Relaxed structures: F-43m ZnS(110) on Pm-3m K3AuO(110)

2 cells of ZnS(110) on 1 of K3AuO(110), with [001] along [001]; the film is strained by −3.4% and −3.4% in the plane and +2.9% along its normal. The learned potential PET-MAD placed the film on the substrate, for up to three pairs of terminations. DFT then relaxed up to 6 Å on each side of the interface, with the rest of the substrate held and the rest of the film rigid, and the same atoms of each slab alone.

The slab of Pm-3m K3AuO(110) alone (6 Au, 18 K and 6 O atoms), relaxed in r2SCAN+rVV10:
30
Lattice="5.1855 0 0 0 7.3334 0 0 0 34.56" pbc="T T F"
K 2.588 2.063 6.726
O 2.59 0.08 8.119
K 0.002 6.961 8.09
Au 5.181 3.418 8.364
K 2.59 5.343 9.78
K 2.592 1.646 10.169
Au 0 0 11.795
K 0 3.667 11.795
O 2.593 3.667 11.795
K 2.593 1.833 13.629
K 2.593 5.5 13.629
K 0 0 15.462
O 2.593 0 15.462
Au 0 3.667 15.462
K 2.593 1.833 17.295
K 2.593 5.5 17.295
Au 0 0 19.129
K 0 3.667 19.129
O 2.593 3.667 19.129
K 2.593 1.833 20.962
K 2.593 5.5 20.962
O 2.592 0.013 22.809
K 5.184 0.002 22.762
Au 5.184 3.587 22.762
K 2.593 5.292 24.403
K 2.588 1.694 24.818
Au 5.184 7.081 26.205
O 2.592 3.784 26.47
K 5.184 3.29 26.558
K 2.591 5.781 27.816

The strained slab of F-43m ZnS(110) alone (20 S and 20 Zn atoms), relaxed in r2SCAN+rVV10:
40
Lattice="5.1855 0 0 0 7.3334 0 0 0 32" pbc="T T F"
S 0.023 1.619 7.033
S 0.022 5.285 7.033
Zn 4.102 3.452 7.634
Zn 4.102 7.119 7.633
Zn 1.115 1.617 9.062
Zn 1.115 5.284 9.062
S 2.491 3.451 9.205
S 2.491 7.117 9.205
S 5.116 1.614 11.092
Zn 3.745 3.448 11.149
S 5.116 5.281 11.092
Zn 3.745 7.114 11.149
Zn 1.135 1.61 13.072
S 2.496 3.443 13.072
Zn 1.135 5.277 13.072
S 2.496 7.11 13.072
S 5.088 1.61 15.026
Zn 3.727 3.443 15.026
S 5.088 5.277 15.026
Zn 3.727 7.11 15.026
Zn 1.135 1.61 16.979
S 2.496 3.443 16.979
Zn 1.135 5.277 16.979
S 2.496 7.11 16.979
S 5.088 1.61 18.932
Zn 3.727 3.443 18.933
S 5.088 5.277 18.932
Zn 3.727 7.11 18.933
Zn 1.15 1.616 20.851
S 2.518 3.449 20.91
Zn 1.15 5.283 20.851
S 2.518 7.116 20.91
S 5.08 1.619 22.792
S 5.08 5.286 22.792
Zn 3.706 3.452 22.933
Zn 3.706 7.119 22.933
Zn 1.512 1.621 24.354
Zn 1.512 5.287 24.354
S 2.609 3.453 24.953
S 2.609 7.12 24.953
